Relaxed crystal structures

Ca2CuTeO6 (P21/c), relaxed in r2SCAN:
{"group": "P2_1/n", "cell": {"a": 5.521, "b": 5.721, "c": 7.442, "beta": 90.1}, "sites": [["Ca", "4e", 0.9908, 0.0582, 0.2498], ["Cu", "2c", 0, 0.5, 0], ["Te", "2b", 0.5, 0, 0], ["O", "4e", 0.679, 0.2819, 0.0495], ["O", "4e", 0.2141, 0.1818, 0.9544], ["O", "4e", 0.405, 0.9655, 0.2512]]}

CuFeO(AsO4) (C2/c), relaxed in r2SCAN:
{"group": "C2/c", "cell": {"a": 8.137, "b": 7.435, "c": 7.107, "beta": 121.39}, "sites": [["Cu", "4a", 0, 0, 0], ["Fe", "4c", 0.25, 0.25, 0], ["As", "4e", 0, 0.3663, 0.25], ["O", "4e", 0, 0.8581, 0.25], ["O", "8f", 0.1044, 0.2226, 0.1563], ["O", "8f", 0.3209, 0.9906, 0.0565]]}

CuFeO(AsO4) (C2/c), relaxed in HSE06:
{"group": "C2/c", "cell": {"a": 8.136, "b": 7.471, "c": 7.132, "beta": 121.52}, "sites": [["Cu", "4a", 0, 0, 0], ["Fe", "4c", 0.25, 0.25, 0], ["As", "4e", 0, 0.3672, 0.25], ["O", "4e", 0, 0.859, 0.25], ["O", "8f", 0.0999, 0.2261, 0.1516], ["O", "8f", 0.3202, 0.9919, 0.0612]]}

CuFeVO5 (C2/c), relaxed in r2SCAN:
{"group": "C2/c", "cell": {"a": 8.243, "b": 7.43, "c": 7.187, "beta": 122.06}, "sites": [["Cu", "4a", 0, 0, 0], ["Fe", "4c", 0.25, 0.25, 0], ["V", "4e", 0, 0.3599, 0.25], ["O", "4e", 0, 0.863, 0.25], ["O", "8f", 0.1071, 0.2198, 0.1508], ["O", "8f", 0.3291, 0.9947, 0.0604]]}

CuCrO(AsO4) (C2/c), relaxed in r2SCAN:
{"group": "C2/c", "cell": {"a": 8.006, "b": 7.47, "c": 6.966, "beta": 121.05}, "sites": [["Cu", "4a", 0, 0, 0], ["Cr", "4c", 0.25, 0.25, 0], ["As", "4e", 0, 0.3714, 0.25], ["O", "4e", 0, 0.855, 0.25], ["O", "8f", 0.1071, 0.2249, 0.1593], ["O", "8f", 0.3203, 0.9947, 0.0508]]}

CuNiMoO5 (C2/c), relaxed in r2SCAN:
{"group": "C2/c", "cell": {"a": 8.522, "b": 7.613, "c": 6.964, "beta": 121.07}, "sites": [["Cu", "4a", 0, 0, 0], ["Ni", "4c", 0.25, 0.25, 0], ["Mo", "4e", 0, 0.3626, 0.25], ["O", "4e", 0, 0.8741, 0.25], ["O", "8f", 0.1145, 0.2153, 0.16], ["O", "8f", 0.3371, 0.9991, 0.0408]]}

CuFeVO5 (Pnnm), relaxed in r2SCAN:
{"group": "Pnnm", "cell": {"a": 8.657, "b": 8.472, "c": 5.877}, "sites": [["Cu", "4e", 0, 0, 0.2417], ["Fe", "4g", 0.1138, 0.3468, 0], ["V", "4g", 0.2432, 0.2331, 0.5], ["O", "4g", 0.0747, 0.1278, 0.5], ["O", "4g", 0.0573, 0.1382, 0], ["O", "4g", 0.3917, 0.0925, 0.5], ["O", "8h", 0.2443, 0.3474, 0.261]]}

CuFeVO5 (Pnma), relaxed in r2SCAN:
{"group": "Pnma", "cell": {"a": 8.119, "b": 6.486, "c": 7.321}, "sites": [["Cu", "4a", 0, 0, 0], ["Fe", "4c", 0.3024, 0.75, 0.2087], ["V", "4c", 0.3971, 0.25, 0.1319], ["O", "4c", 0.2396, 0.25, 0.9833], ["O", "4c", 0.0766, 0.25, 0.4807], ["O", "4c", 0.0973, 0.75, 0.105], ["O", "8d", 0.3831, 0.0308, 0.2689]]}
